Relaxed structures: In0.75Ga0.25P/AlAs on In0.25Al0.75As(001)

Each layer is strained to the substrate's lattice, and an alloy is one quasirandom cell.

A superlattice of the two layers (Al24As24Ga5In19P24), relaxed in r2SCAN:
96
Lattice="8.1614 0 0 0 8.1614 0 0 0 34.0064" pbc="T T T"
In 0.004 4.086 0.716
Ga 4.079 4.085 0.68
In 0.005 8.158 0.714
In 4.078 8.157 0.662
P 2.165 4.094 2.094
P 5.999 4.086 2.077
P 2.068 8.148 2.183
P 6.097 8.157 2.166
In 2.109 2.06 3.621
In 6.053 2.06 3.614
In 6.057 6.101 3.631
In 2.112 6.101 3.67
P 8.158 2.053 5.004
P 8.145 6.112 5.052
P 4.085 2.042 5.221
P 4.11 6.12 5.267
Ga 4.096 0.023 6.538
In 8.134 0.024 6.514
Ga 4.098 4.059 6.531
In 8.135 4.06 6.514
P 2.137 4.079 7.843
P 2.143 0.002 7.871
P 6.017 3.984 7.934
P 6.005 0.102 7.962
In 2.09 2.057 9.349
Ga 6.052 2.062 9.343
In 2.103 6.104 9.346
In 6.061 6.107 9.344
P 8.051 2.042 10.649
P 0.001 6.124 10.743
P 4.176 2.136 10.822
P 4.084 6.022 10.918
In 8.136 0.027 12.198
Ga 4.105 4.058 12.244
In 8.141 4.057 12.196
In 4.101 0.022 12.251
P 2.132 4.052 13.588
P 6.032 4.073 13.636
P 2.024 0.02 13.687
P 6.134 0.004 13.736
In 2.055 6.092 15.122
In 2.055 2.063 15.167
In 6.109 2.065 15.185
In 6.11 6.093 15.171
P 4.076 2.044 16.706
P 0.006 2.06 16.676
P 0.014 6.099 16.656
P 4.068 6.115 16.684
Al 0.006 4.083 17.947
Al 0.006 8.156 17.913
Al 4.077 8.156 17.943
Al 4.077 4.084 17.956
As 2.038 4.082 19.334
As 6.126 4.083 19.324
As 2.033 8.159 19.317
As 6.131 8.157 19.307
Al 2.038 2.037 20.703
Al 6.127 2.036 20.696
Al 2.038 6.123 20.707
Al 6.126 6.123 20.702
As 0 2.039 22.089
As 4.084 2.038 22.082
As 0 6.122 22.092
As 4.083 6.123 22.085
Al 0.001 0 23.472
Al 4.083 0 23.468
Al 0.001 4.08 23.471
Al 4.083 4.08 23.468
As 2.042 0 24.851
As 6.122 0 24.852
As 2.042 4.08 24.855
As 6.123 4.08 24.856
Al 2.041 2.037 26.237
Al 6.124 2.037 26.238
Al 2.041 6.124 26.237
Al 6.124 6.124 26.238
As 0.002 2.031 27.626
As 4.082 2.037 27.617
As 0.002 6.131 27.626
As 4.082 6.124 27.617
Al 0.001 0.001 29.033
Al 4.083 0 29.006
Al 0.001 4.08 28.994
Al 4.083 4.08 28.993
As 2.059 0.001 30.412
As 6.106 0.002 30.414
As 2.041 4.08 30.37
As 6.123 4.08 30.372
Al 2.057 2.061 31.778
Al 6.107 2.061 31.783
Al 2.058 6.101 31.776
Al 6.107 6.101 31.778
As 0.005 2.042 33.114
As 0.003 6.12 33.106
As 4.079 2.141 33.177
As 4.081 6.021 33.169
